Relaxed point defects in CdGa4Sb4Te (R3m)

Each is one defect in a periodic cell, named by the atoms that it adds and removes. Nearby atoms may have rearranged, and its site needn't be the most stable one. Unless it was free, the lattice is the bulk crystal's, which may come from another functional.

One Te vacancy (Cd7Ga28Sb28Te6, charge +2), relaxed in r2SCAN:
69
Lattice="-8.7454 -7.5737 0 2.1863 -11.3606 0 0 -2.5246 18.1117" pbc="T T T"
Cd -2.104 -11.269 0.004
Cd -2.277 -3.763 0.009
Cd 0 -0.115 0.006
Cd -4.052 -15.328 0.164
Cd -6.546 -10.994 0.182
Cd -0.328 -7.729 0.174
Sb -4.386 -7.563 2.74
Sb -6.565 -18.949 2.765
Sb -2.178 -11.329 2.764
Sb -2.219 -3.771 2.769
Sb -4.388 -15.131 2.853
Sb -6.568 -11.354 2.871
Sb -0.001 -7.562 2.861
Ga 0 -12.625 3.637
Ga -6.551 -16.456 3.651
Ga -4.33 -12.604 3.653
Ga -6.544 -8.814 3.67
Ga -2.209 -8.835 3.662
Ga -4.36 -5.076 3.658
Ga -0.036 -5.034 3.652
Sb -6.565 -16.409 6.308
Sb -4.367 -12.611 6.308
Sb -0.006 -12.61 6.293
Sb -6.565 -8.821 6.32
Sb -2.206 -8.825 6.314
Sb -4.376 -5.046 6.31
Sb -0.019 -5.038 6.304
Ga -6.555 -13.886 7.119
Ga -2.169 -13.892 7.141
Ga -0.002 -10.102 7.138
Ga 0 -2.527 7.137
Ga -4.362 -17.675 7.154
Ga -4.371 -10.103 7.156
Ga -2.185 -6.318 7.152
Sb -4.366 -17.671 9.813
Sb -6.561 -13.877 9.788
Sb -2.175 -13.88 9.802
Sb -4.374 -10.096 9.815
Sb -0.009 -10.1 9.801
Sb -2.197 -6.304 9.811
Sb -0.005 -2.539 9.8
Ga -6.551 -18.954 10.608
Ga -4.359 -15.15 10.62
Ga -6.549 -11.37 10.65
Ga 0.008 -7.584 10.614
Ga -2.181 -11.374 10.652
Ga -4.359 -7.589 10.661
Ga -2.178 -3.8 10.671
Sb -6.554 -18.995 13.303
Sb -4.319 -15.123 13.314
Sb -2.198 -11.377 13.325
Sb -6.565 -11.345 13.323
Sb -4.351 -7.582 13.334
Sb -0.043 -7.55 13.312
Sb -2.183 -3.789 13.348
Ga -6.544 -16.427 13.714
Ga -2.154 -16.449 14.181
Ga -4.389 -12.619 14.168
Ga -0.016 -12.638 14.17
Ga -2.175 -8.89 14.175
Ga -6.511 -8.842 14.179
Ga 0.03 -5.046 14.171
Te -2.251 -16.319 16.83
Te -4.364 -12.669 16.819
Te 0.103 -12.569 16.821
Te -6.633 -8.818 16.827
Te -2.189 -8.809 16.827
Te -0.017 -5.167 16.822
Cd -4.408 -10.106 18.063

One Te vacancy (Cd7Ga28Sb28Te6, charge -2), relaxed in r2SCAN:
69
Lattice="-8.7454 -7.5737 0 2.1863 -11.3606 0 0 -2.5246 18.1117" pbc="T T T"
Sb -4.407 -15.11 2.611
Sb -6.566 -18.907 2.707
Sb -6.58 -11.354 2.684
Sb -2.214 -11.34 2.696
Sb -4.397 -7.558 2.695
Sb -0.002 -7.551 2.664
Sb -2.192 -3.777 2.687
Ga -4.396 -5.026 3.535
Ga -6.55 -16.378 3.592
Ga -4.395 -12.635 3.595
Ga -0.002 -12.618 3.556
Ga -6.565 -8.848 3.573
Ga -2.177 -8.825 3.557
Ga 0.016 -5.065 3.602
Sb -0.001 -12.61 6.246
Sb -4.395 -5.034 6.242
Sb -6.563 -16.402 6.279
Sb -4.368 -12.609 6.279
Sb -6.566 -8.833 6.259
Sb -2.194 -8.811 6.254
Sb -0.016 -5.041 6.277
Ga -2.165 -13.889 7.147
Ga -0.004 -10.1 7.148
Ga 0.004 -2.533 7.147
Ga -4.362 -17.686 7.15
Ga -6.552 -13.882 7.157
Ga -4.361 -10.095 7.154
Ga -2.197 -6.304 7.154
Sb -4.376 -17.681 9.823
Sb -6.559 -13.891 9.832
Sb -2.177 -13.893 9.825
Sb -4.368 -10.093 9.837
Sb -0.002 -10.106 9.823
Sb -2.185 -6.318 9.842
Sb 0 -2.54 9.819
Ga -6.548 -18.97 10.712
Ga -4.351 -15.167 10.717
Ga -6.545 -11.376 10.714
Ga -2.172 -11.385 10.725
Ga -4.363 -7.581 10.737
Ga -2.171 -3.804 10.732
Ga 0.016 -7.602 10.753
Sb -6.551 -18.824 13.363
Sb -4.474 -15.211 13.373
Sb -6.551 -11.365 13.393
Sb -2.179 -11.38 13.409
Sb 0.112 -7.667 13.424
Sb -4.375 -7.565 13.42
Sb -2.16 -3.795 13.421
Ga -2.223 -16.368 14.207
Ga -4.357 -12.705 14.208
Ga 0.095 -12.612 14.212
Ga -6.607 -8.831 14.207
Ga -2.139 -8.836 14.22
Ga 0.027 -5.142 14.207
Ga -6.484 -16.479 14.892
Te -2.377 -16.343 16.884
Te -4.591 -12.758 16.888
Te 0.142 -12.427 16.897
Te -2.019 -8.966 16.894
Te -6.599 -8.612 16.882
Te 0.09 -5.24 16.883
Cd -5.058 -17.221 17.88
Cd -6.605 -14.66 18.006
Cd -2.149 -13.714 18
Cd -8.671 -10.2 18.015
Cd -4.418 -10.112 18.005
Cd 0.677 -9.685 17.982
Cd -2.311 -6.353 17.988

One Te vacancy (Cd7Ga28Sb28Te6, charge -1, atomic moments summing to 0.5 μB), loosely relaxed in r2SCAN:
69
Lattice="-8.7454 -7.5737 0 2.1863 -11.3606 0 0 -2.5246 18.1117" pbc="T T T"
Sb -4.423 -15.103 2.586
Sb 0.011 -7.544 2.644
Sb -6.571 -18.913 2.721
Sb -6.583 -11.378 2.658
Sb -2.21 -11.342 2.707
Sb -4.397 -7.557 2.708
Sb -2.195 -3.773 2.701
Ga -2.173 -8.823 3.547
Ga -4.4 -5.023 3.527
Ga -6.55 -16.381 3.583
Ga -4.394 -12.636 3.585
Ga -0.007 -12.62 3.58
Ga -6.569 -8.863 3.553
Ga 0.009 -5.066 3.603
Sb -6.565 -8.841 6.25
Sb -2.185 -8.81 6.246
Sb -4.396 -5.034 6.24
Sb -6.565 -16.398 6.27
Sb -4.373 -12.612 6.271
Sb -0.008 -12.614 6.27
Sb -0.013 -5.039 6.28
Ga -4.365 -17.687 7.136
Ga -4.358 -10.096 7.136
Ga 0 -10.098 7.146
Ga -6.552 -13.884 7.156
Ga -2.179 -13.896 7.157
Ga -2.191 -6.31 7.152
Ga 0.005 -2.527 7.157
Sb -4.364 -17.679 9.819
Sb -6.56 -13.881 9.834
Sb -2.184 -13.899 9.841
Sb -4.362 -10.098 9.826
Sb -0.007 -10.103 9.827
Sb -2.182 -6.317 9.847
Sb 0 -2.521 9.843
Ga -6.544 -18.934 10.713
Ga -4.371 -15.173 10.721
Ga -6.543 -11.366 10.715
Ga -2.176 -11.389 10.725
Ga -4.356 -7.591 10.729
Ga 0.029 -7.604 10.745
Ga -2.17 -3.806 10.734
Sb -6.548 -18.87 13.394
Sb -4.412 -15.184 13.401
Sb -6.549 -11.367 13.394
Sb -2.174 -11.376 13.408
Sb -4.371 -7.574 13.413
Sb 0.071 -7.641 13.437
Sb -2.16 -3.796 13.422
Ga -2.189 -16.397 14.238
Ga -4.351 -12.675 14.233
Ga 0.071 -12.626 14.24
Ga -6.58 -8.846 14.23
Ga -2.155 -8.846 14.248
Ga 0.029 -5.122 14.23
Ga -6.491 -16.455 14.692
Te -2.368 -16.348 16.896
Te -4.583 -12.742 16.897
Te 0.135 -12.449 16.909
Te -2.03 -8.96 16.909
Te -6.591 -8.621 16.891
Te 0.08 -5.225 16.895
Cd -5.054 -17.234 17.826
Cd 0.638 -9.716 17.945
Cd -6.607 -14.626 17.96
Cd -2.155 -13.721 18.019
Cd -8.666 -10.194 18.039
Cd -4.418 -10.11 18.032
Cd -2.311 -6.35 18.012

One Sb vacancy (Cd7Ga28Sb27Te7, charge +3), relaxed in r2SCAN:
69
Lattice="-8.7454 -7.5737 0 2.1863 -11.3606 0 0 -2.5246 18.1117" pbc="T T T"
Sb -4.315 -15.146 2.701
Sb -6.603 -11.417 2.719
Sb -2.265 -11.321 2.733
Sb -4.291 -7.533 2.726
Sb -0.029 -7.533 2.722
Sb -2.19 -3.837 2.715
Ga -4.408 -12.651 3.668
Ga -2.137 -8.836 3.714
Ga -4.362 -5.059 3.692
Ga -0.018 -5.031 3.722
Ga -6.54 -15.862 3.829
Ga -0.496 -12.902 3.836
Ga -6.059 -9.112 3.821
Sb -4.386 -12.617 6.319
Sb -2.212 -8.818 6.343
Sb -0.005 -5.066 6.347
Sb -4.36 -5.031 6.326
Sb -6.564 -16.409 6.374
Sb 0.001 -12.61 6.37
Sb -6.589 -8.815 6.358
Ga -4.331 -17.653 7.183
Ga -6.543 -13.872 7.222
Ga -2.206 -13.893 7.208
Ga -4.369 -10.117 7.194
Ga -0.03 -10.083 7.181
Ga -2.185 -6.314 7.201
Ga 0.001 -2.57 7.187
Sb -4.38 -17.672 9.834
Sb -4.381 -10.094 9.841
Sb 0.002 -10.102 9.828
Sb -2.187 -6.3 9.842
Sb -0.003 -2.517 9.841
Sb -6.565 -13.876 9.864
Sb -2.193 -13.885 9.852
Ga -6.55 -18.945 10.692
Ga -4.368 -15.163 10.678
Ga -6.555 -11.361 10.703
Ga -2.18 -11.367 10.664
Ga -4.359 -7.578 10.663
Ga 0.002 -7.593 10.667
Ga -2.173 -3.792 10.694
Sb -4.364 -15.153 13.335
Sb -2.199 -11.352 13.323
Sb -4.348 -7.566 13.32
Sb 0.001 -7.608 13.322
Sb -6.555 -18.946 13.357
Sb -6.557 -11.363 13.365
Sb -2.174 -3.789 13.358
Ga -6.536 -16.431 14.143
Ga -2.167 -16.422 14.149
Ga -4.356 -12.646 14.148
Ga -0.015 -12.626 14.144
Ga -6.51 -8.836 14.144
Ga 0.018 -5.108 14.139
Ga -2.174 -8.855 14.178
Te -6.558 -16.384 16.801
Te -2.201 -16.422 16.807
Te -4.332 -12.647 16.808
Te -0.109 -12.535 16.824
Te -6.416 -8.772 16.818
Te -2.195 -8.845 16.836
Te -0.002 -5.205 16.814
Cd 0.013 -2.535 17.153
Cd -4.414 -17.616 18.043
Cd -2.188 -13.96 18.073
Cd -6.47 -13.88 18.059
Cd -4.317 -10.184 18.069
Cd 0.035 -10.016 18.06
Cd -2.263 -6.332 18.055

One Sb vacancy (Cd7Ga28Sb27Te7, charge -3), relaxed in r2SCAN:
69
Lattice="-8.7454 -7.5737 0 2.1863 -11.3606 0 0 -2.5246 18.1117" pbc="T T T"
Sb -4.338 -15.103 2.688
Sb -6.567 -11.406 2.68
Sb -2.211 -11.329 2.691
Sb -4.352 -7.651 2.695
Sb 0.032 -7.498 2.704
Sb -2.291 -3.8 2.675
Cd -6.573 -18.918 2.96
Ga -6.516 -16.434 3.421
Ga 0.023 -12.625 3.401
Ga -6.606 -8.863 3.409
Ga -4.354 -12.613 3.515
Ga -2.111 -8.822 3.518
Ga -4.401 -5.142 3.518
Ga -0.058 -5.003 3.493
Sb -0.023 -12.635 6.149
Sb -6.554 -16.382 6.159
Sb -4.375 -12.616 6.215
Sb -6.547 -8.858 6.157
Sb -2.179 -8.835 6.219
Sb -4.39 -5.058 6.217
Sb -0.008 -5.039 6.203
Ga -4.388 -17.708 7.065
Ga -6.556 -13.9 7.095
Ga -2.17 -13.896 7.09
Ga -4.362 -10.104 7.098
Ga 0.037 -10.123 7.055
Ga -2.179 -6.32 7.088
Ga 0.003 -2.517 7.063
Sb -4.381 -17.679 9.76
Sb -6.561 -13.858 9.784
Sb -2.195 -13.892 9.779
Sb -4.361 -10.103 9.788
Sb 0.008 -10.1 9.756
Sb -2.183 -6.307 9.782
Sb 0 -2.519 9.757
Ga -6.55 -18.952 10.675
Ga -4.373 -15.165 10.656
Ga -6.551 -11.353 10.694
Ga -2.157 -11.379 10.677
Ga -4.366 -7.585 10.664
Ga 0.02 -7.586 10.658
Ga -2.171 -3.791 10.672
Sb -4.366 -15.167 13.33
Sb -4.375 -7.589 13.344
Sb 0.016 -7.581 13.337
Sb -2.16 -3.782 13.348
Sb -6.547 -18.974 13.352
Sb -6.571 -11.353 13.361
Sb -2.165 -11.384 13.355
Ga -6.541 -16.459 14.194
Ga -2.149 -16.428 14.19
Ga -4.369 -12.642 14.19
Ga -2.165 -8.859 14.183
Ga 0.021 -12.644 14.321
Ga -6.529 -8.853 14.32
Ga 0.017 -5.087 14.291
Te -6.57 -16.388 16.826
Te -2.198 -16.403 16.824
Te -4.367 -12.59 16.824
Te -2.18 -8.82 16.818
Te 0.221 -12.752 16.926
Te -6.792 -8.954 16.914
Te -0.001 -4.774 16.882
Cd -4.365 -17.767 18.021
Cd -6.656 -13.821 18.012
Cd -2.116 -13.806 18.021
Cd -0.018 -10.203 18.036
Cd -4.458 -9.995 18.029
Cd -2.078 -6.25 18.012

One Sb vacancy (Cd7Ga28Sb27Te7, charge +1), relaxed in r2SCAN:
69
Lattice="-8.7454 -7.5737 0 2.1863 -11.3606 0 0 -2.5246 18.1117" pbc="T T T"
Cd -7.952 -7.89 1.123
Sb -4.352 -15.172 2.645
Sb -6.611 -11.393 2.638
Sb -0.044 -7.549 2.64
Sb -2.29 -11.347 2.658
Sb -4.307 -7.555 2.658
Sb -2.196 -3.839 2.652
Ga -6.595 -8.795 3.331
Ga -4.466 -12.64 3.596
Ga -2.173 -8.847 3.625
Ga -4.375 -5.084 3.61
Ga -0.006 -5.03 3.624
Ga -6.576 -15.904 3.767
Ga -0.498 -12.896 3.77
Sb -6.647 -8.784 6.071
Sb -6.603 -16.396 6.337
Sb -4.42 -12.605 6.259
Sb -0.036 -12.603 6.326
Sb -2.245 -8.806 6.274
Sb -4.41 -5.035 6.269
Sb -0.041 -5.044 6.279
Ga -4.382 -17.702 7.119
Ga -4.45 -10.073 7.077
Ga 0.015 -2.522 7.102
Ga -6.585 -13.852 7.176
Ga -2.242 -13.895 7.162
Ga -0.074 -10.07 7.167
Ga -2.221 -6.303 7.164
Sb -4.396 -17.684 9.797
Sb -6.576 -13.869 9.834
Sb -2.199 -13.883 9.823
Sb -4.402 -10.084 9.774
Sb -0.016 -10.086 9.836
Sb -2.215 -6.303 9.833
Sb -0.002 -2.514 9.78
Ga -6.563 -18.956 10.697
Ga -4.375 -15.167 10.666
Ga -6.557 -11.353 10.696
Ga -2.194 -11.37 10.684
Ga -4.391 -7.591 10.704
Ga -0.009 -7.562 10.701
Ga -2.169 -3.785 10.689
Sb -4.356 -15.158 13.334
Sb -6.562 -18.972 13.371
Sb -6.551 -11.369 13.366
Sb -2.164 -11.385 13.373
Sb -4.383 -7.601 13.381
Sb 0.014 -7.56 13.369
Sb -2.162 -3.785 13.368
Ga -6.532 -16.447 14.144
Ga -2.154 -16.436 14.174
Ga -4.35 -12.647 14.2
Ga -2.156 -8.864 14.161
Ga 0.028 -12.662 14.32
Ga -6.556 -8.882 14.271
Ga 0.03 -5.053 14.272
Te -6.55 -16.418 16.784
Te -2.168 -16.421 16.824
Te -4.323 -12.595 16.85
Te -2.083 -8.814 16.807
Te 0.06 -4.824 16.938
Te 0.294 -12.814 16.959
Te -6.668 -8.924 16.951
Cd 0.046 -10.256 17.942
Cd -4.364 -17.705 17.958
Cd -6.573 -13.903 17.955
Cd -2.071 -13.84 17.96
Cd -4.308 -9.997 17.977
Cd -2.076 -6.26 17.961

One Sb vacancy (Cd7Ga28Sb27Te7, charge -1), loosely relaxed in r2SCAN:
69
Lattice="-8.7454 -7.5737 0 2.1863 -11.3606 0 0 -2.5246 18.1117" pbc="T T T"
Sb -4.387 -15.229 2.63
Sb -2.322 -11.369 2.639
Sb -6.584 -11.324 2.642
Sb -4.261 -7.54 2.638
Sb -0.018 -7.538 2.637
Sb -2.17 -3.672 2.659
Cd -6.524 -18.966 2.985
Ga -4.481 -12.67 3.538
Ga -0.104 -12.462 3.515
Ga -2.16 -8.854 3.547
Ga -6.467 -8.736 3.462
Ga -4.328 -5.027 3.54
Ga -6.614 -16.238 3.628
Ga -0.013 -4.966 3.552
Sb -4.376 -12.63 6.216
Sb -0.014 -12.622 6.201
Sb -6.513 -8.854 6.172
Sb -2.177 -8.841 6.228
Sb -4.367 -5.046 6.219
Sb -0.005 -5.042 6.226
Sb -6.558 -16.426 6.273
Ga -4.336 -17.722 7.1
Ga -6.553 -13.872 7.116
Ga -2.181 -13.904 7.106
Ga -4.347 -10.116 7.122
Ga -0.003 -10.133 7.136
Ga -2.178 -6.325 7.104
Ga 0.028 -2.509 7.076
Sb -4.369 -17.686 9.78
Sb -6.56 -13.888 9.787
Sb -2.189 -13.887 9.78
Sb -4.356 -10.115 9.796
Sb 0 -10.107 9.806
Sb -2.19 -6.318 9.784
Sb -0.002 -2.52 9.757
Ga -6.544 -18.957 10.684
Ga -4.359 -15.171 10.658
Ga -6.552 -11.367 10.659
Ga -2.164 -11.388 10.701
Ga -4.361 -7.602 10.678
Ga 0.009 -7.588 10.666
Ga -2.174 -3.802 10.66
Sb -4.364 -15.169 13.327
Sb -6.578 -11.37 13.324
Sb 0.012 -7.583 13.335
Sb -2.167 -3.8 13.334
Sb -6.553 -18.981 13.354
Sb -2.167 -11.394 13.369
Sb -4.379 -7.603 13.352
Ga -6.542 -16.46 14.163
Ga -2.156 -16.442 14.181
Ga -4.378 -12.645 14.165
Ga -2.161 -8.866 14.167
Ga 0.017 -12.669 14.297
Ga -6.538 -8.878 14.282
Ga 0.015 -5.09 14.263
Te -2.205 -16.451 16.827
Te -6.565 -16.389 16.805
Te -4.363 -12.598 16.806
Te -2.162 -8.822 16.811
Te 0.229 -12.8 16.913
Te -6.806 -9.007 16.884
Te 0.003 -4.768 16.855
Cd -4.391 -17.824 17.93
Cd -6.66 -13.82 17.949
Cd 0.004 -10.244 17.937
Cd -2.124 -13.845 17.95
Cd -4.447 -9.997 17.957
Cd -2.05 -6.253 17.968

One Sb vacancy (Cd7Ga28Sb27Te7, charge +2, atomic moments summing to 0.4 μB), relaxed in r2SCAN:
69
Lattice="-8.7454 -7.5737 0 2.1863 -11.3606 0 0 -2.5246 18.1117" pbc="T T T"
Cd -6.471 -11.382 0.003
Cd -4.295 -7.644 0.013
Sb -4.306 -15.159 2.722
Sb -0.007 -7.548 2.746
Sb -2.167 -3.843 2.728
Sb -6.593 -11.324 2.757
Sb -2.271 -11.332 2.757
Sb -4.351 -7.572 2.769
Ga -6.576 -8.786 3.61
Ga -4.45 -12.635 3.66
Ga -2.165 -8.822 3.685
Ga -4.34 -5.086 3.672
Ga 0.034 -5.028 3.687
Ga -6.519 -15.91 3.83
Ga -0.451 -12.886 3.819
Sb -4.387 -12.61 6.316
Sb -6.568 -8.821 6.273
Sb -2.211 -8.817 6.325
Sb -4.372 -5.038 6.317
Sb 0.001 -5.048 6.328
Sb -6.553 -16.41 6.385
Sb 0.015 -12.616 6.367
Ga -4.334 -17.698 7.176
Ga -6.546 -13.867 7.215
Ga -2.203 -13.896 7.184
Ga -4.382 -10.1 7.169
Ga -0.03 -10.083 7.167
Ga -2.18 -6.307 7.179
Ga 0.047 -2.543 7.175
Sb -4.369 -17.675 9.831
Sb -2.184 -13.888 9.837
Sb -4.369 -10.099 9.83
Sb 0.006 -10.108 9.822
Sb -2.181 -6.302 9.829
Sb 0.008 -2.524 9.834
Sb -6.556 -13.877 9.861
Ga -6.541 -18.951 10.687
Ga -4.357 -15.165 10.677
Ga -6.541 -11.363 10.704
Ga -2.175 -11.373 10.671
Ga -4.351 -7.584 10.666
Ga 0.009 -7.596 10.659
Ga -2.165 -3.793 10.693
Sb -4.355 -15.158 13.337
Sb -2.192 -11.367 13.335
Sb -4.338 -7.574 13.325
Sb 0.01 -7.613 13.315
Sb -6.549 -18.953 13.355
Sb -6.545 -11.373 13.367
Sb -2.169 -3.792 13.36
Ga -6.528 -16.437 14.146
Ga 0.024 -5.112 14.142
Ga -2.159 -16.431 14.165
Ga -4.349 -12.656 14.184
Ga -0.003 -12.633 14.172
Ga -2.161 -8.865 14.183
Ga -6.505 -8.843 14.15
Te -6.547 -16.391 16.8
Te -2.198 -16.429 16.822
Te -4.344 -12.641 16.839
Te -2.176 -8.86 16.838
Te -6.401 -8.787 16.818
Te 0.012 -5.233 16.812
Te -0.089 -12.553 16.853
Cd -8.71 -10.14 17.219
Cd -4.413 -17.636 18.065
Cd -2.195 -13.959 18.098
Cd 0.055 -10.019 18.089
Cd -2.257 -6.347 18.07

One Sb vacancy (Cd7Ga28Sb27Te7, charge -2, atomic moments summing to 0.5 μB), relaxed in r2SCAN:
69
Lattice="-8.7454 -7.5737 0 2.1863 -11.3606 0 0 -2.5246 18.1117" pbc="T T T"
Sb -4.366 -15.163 2.664
Sb -6.581 -11.346 2.666
Sb -2.28 -11.343 2.663
Sb -4.306 -7.583 2.664
Sb 0.005 -7.511 2.671
Sb -2.225 -3.728 2.669
Cd -6.557 -18.928 2.987
Ga -6.538 -8.779 3.436
Ga -6.575 -16.354 3.535
Ga -4.428 -12.642 3.524
Ga -0.055 -12.532 3.462
Ga -2.138 -8.83 3.531
Ga -4.359 -5.074 3.528
Ga -0.033 -4.982 3.531
Sb -6.558 -16.398 6.226
Sb -4.374 -12.621 6.214
Sb -0.021 -12.624 6.177
Sb -6.529 -8.846 6.165
Sb -2.178 -8.833 6.221
Sb -4.378 -5.048 6.218
Sb -0.007 -5.036 6.219
Ga -4.362 -17.707 7.087
Ga -6.553 -13.882 7.102
Ga -2.175 -13.899 7.098
Ga -4.354 -10.107 7.102
Ga 0.015 -10.123 7.094
Ga -2.179 -6.32 7.094
Ga 0.017 -2.507 7.063
Sb -4.374 -17.684 9.774
Sb -6.562 -13.875 9.781
Sb -2.192 -13.891 9.778
Sb -4.356 -10.111 9.785
Sb 0.002 -10.107 9.778
Sb -2.185 -6.316 9.779
Sb -0.001 -2.521 9.751
Ga -6.547 -18.959 10.678
Ga -4.367 -15.168 10.656
Ga -6.55 -11.361 10.672
Ga -2.161 -11.386 10.692
Ga -4.361 -7.598 10.669
Ga 0.015 -7.591 10.661
Ga -2.172 -3.8 10.661
Sb -4.366 -15.17 13.328
Sb -6.575 -11.364 13.339
Sb -4.375 -7.599 13.346
Sb 0.015 -7.585 13.335
Sb -2.163 -3.797 13.337
Sb -6.548 -18.982 13.353
Sb -2.164 -11.396 13.365
Ga -6.541 -16.464 14.181
Ga -2.152 -16.438 14.185
Ga -4.375 -12.646 14.18
Ga -2.161 -8.868 14.175
Ga 0.023 -12.666 14.312
Ga -6.531 -8.869 14.303
Ga 0.017 -5.093 14.273
Te -6.565 -16.394 16.818
Te -2.2 -16.436 16.825
Te -4.365 -12.598 16.818
Te -2.163 -8.824 16.814
Te 0.231 -12.786 16.923
Te -6.802 -8.99 16.9
Te 0.005 -4.77 16.864
Cd -4.377 -17.805 17.98
Cd -6.66 -13.825 17.981
Cd -2.118 -13.834 17.983
Cd -0.002 -10.234 17.988
Cd -4.447 -9.997 17.988
Cd -2.057 -6.252 17.989

One Cd vacancy (Cd6Ga28Sb28Te7, charge -2), loosely relaxed in r2SCAN:
69
Lattice="-8.7454 -7.5737 0 2.1863 -11.3606 0 0 -2.5246 18.1117" pbc="T T T"
Sb -6.567 -18.925 2.437
Sb -4.4 -15.152 2.724
Sb -2.175 -11.368 2.722
Sb -6.571 -11.337 2.716
Sb -4.397 -7.57 2.723
Sb 0.013 -7.583 2.714
Sb -2.189 -3.766 2.721
Ga -6.647 -8.793 3.549
Ga -6.549 -16.528 3.558
Ga -4.371 -12.63 3.566
Ga 0.105 -12.583 3.553
Ga -2.179 -8.844 3.565
Ga -4.366 -5.053 3.574
Ga 0.005 -5.066 3.567
Sb -6.575 -8.821 6.248
Sb -6.568 -16.409 6.253
Sb -4.38 -12.614 6.26
Sb 0.01 -12.609 6.251
Sb -2.191 -8.829 6.262
Sb -4.381 -5.038 6.268
Sb -0.006 -5.043 6.262
Ga -4.372 -17.679 7.147
Ga -6.554 -13.897 7.137
Ga -2.168 -13.88 7.133
Ga -4.375 -10.096 7.138
Ga -2.182 -6.317 7.147
Ga 0.01 -2.528 7.148
Ga 0.01 -10.105 7.152
Sb -4.376 -17.671 9.83
Sb -6.563 -13.879 9.821
Sb -2.185 -13.88 9.819
Sb -4.377 -10.096 9.825
Sb -0.002 -10.092 9.835
Sb -2.192 -6.31 9.831
Sb -0.005 -2.524 9.829
Ga -6.55 -18.946 10.727
Ga -4.362 -15.156 10.711
Ga -6.55 -11.37 10.724
Ga -2.174 -11.371 10.72
Ga -4.369 -7.588 10.725
Ga 0.009 -7.579 10.721
Ga -2.18 -3.798 10.728
Sb -6.557 -18.961 13.397
Sb -4.368 -15.149 13.384
Sb -6.576 -11.355 13.394
Sb -2.183 -11.369 13.392
Sb -4.382 -7.581 13.4
Sb 0.007 -7.572 13.392
Sb -2.17 -3.782 13.398
Ga -6.545 -16.445 14.228
Ga -2.159 -16.423 14.242
Ga -4.374 -12.629 14.237
Ga -2.172 -8.85 14.228
Ga -0.002 -12.633 14.328
Ga -6.537 -8.852 14.338
Ga 0.015 -5.083 14.332
Te -6.571 -16.377 16.869
Te -2.215 -16.436 16.884
Te 0.225 -12.767 16.921
Te -4.346 -12.592 16.88
Te -6.816 -8.978 16.929
Te -2.181 -8.821 16.871
Te -0.003 -4.761 16.919
Cd -4.391 -17.807 18.042
Cd -6.66 -13.806 18.03
Cd -2.089 -13.83 18.037
Cd -0.008 -10.232 18.026
Cd -4.479 -9.989 18.04
Cd -2.06 -6.247 18.036

One Cd vacancy (Cd6Ga28Sb28Te7, charge -1, atomic moments summing to 0.6 μB), loosely relaxed in r2SCAN:
69
Lattice="-8.7454 -7.5737 0 2.1863 -11.3606 0 0 -2.5246 18.1117" pbc="T T T"
Sb -6.561 -18.934 2.422
Sb -4.403 -15.161 2.72
Sb -2.17 -11.373 2.715
Sb -6.567 -11.339 2.711
Sb -4.39 -7.571 2.717
Sb 0.018 -7.59 2.709
Sb -2.182 -3.769 2.716
Ga -6.56 -16.534 3.576
Ga -4.377 -12.624 3.579
Ga 0.099 -12.575 3.565
Ga -6.651 -8.78 3.561
Ga -2.184 -8.842 3.577
Ga 0.003 -5.06 3.583
Ga -4.376 -5.046 3.588
Sb -6.57 -8.823 6.249
Sb -6.564 -16.412 6.259
Sb -4.376 -12.616 6.262
Sb 0.012 -12.607 6.252
Sb -2.189 -8.829 6.264
Sb -4.375 -5.037 6.271
Sb -0.001 -5.043 6.267
Ga -6.554 -13.894 7.145
Ga -2.171 -13.876 7.143
Ga -4.376 -10.094 7.144
Ga -4.372 -17.677 7.155
Ga 0.004 -10.101 7.16
Ga -2.184 -6.315 7.154
Ga 0.007 -2.522 7.155
Sb -4.373 -17.67 9.831
Sb -6.561 -13.88 9.823
Sb -2.182 -13.88 9.822
Sb -4.374 -10.095 9.825
Sb 0.001 -10.091 9.836
Sb -2.191 -6.31 9.833
Sb -0.003 -2.524 9.83
Ga -6.551 -18.944 10.725
Ga -4.363 -15.154 10.709
Ga -6.551 -11.368 10.717
Ga -2.175 -11.368 10.718
Ga -4.371 -7.587 10.724
Ga 0.007 -7.576 10.722
Ga -2.181 -3.798 10.726
Sb -6.56 -18.963 13.393
Sb -4.37 -15.15 13.378
Sb -6.576 -11.358 13.384
Sb -2.182 -11.369 13.388
Sb -4.385 -7.584 13.398
Sb 0.006 -7.569 13.392
Sb -2.172 -3.784 13.393
Ga -6.549 -16.442 14.223
Ga -2.167 -16.424 14.236
Ga -4.377 -12.628 14.229
Ga -2.176 -8.848 14.225
Ga -0.007 -12.635 14.324
Ga -6.547 -8.855 14.332
Ga 0.012 -5.074 14.327
Te -6.575 -16.382 16.865
Te -2.214 -16.443 16.878
Te 0.239 -12.779 16.914
Te -4.338 -12.596 16.872
Te -6.826 -8.992 16.929
Te -2.176 -8.819 16.869
Te 0.011 -4.747 16.918
Cd -4.4 -17.804 18.041
Cd -6.646 -13.805 18.026
Cd -2.084 -13.836 18.03
Cd -0.011 -10.243 18.024
Cd -4.477 -9.994 18.033
Cd -2.062 -6.243 18.034
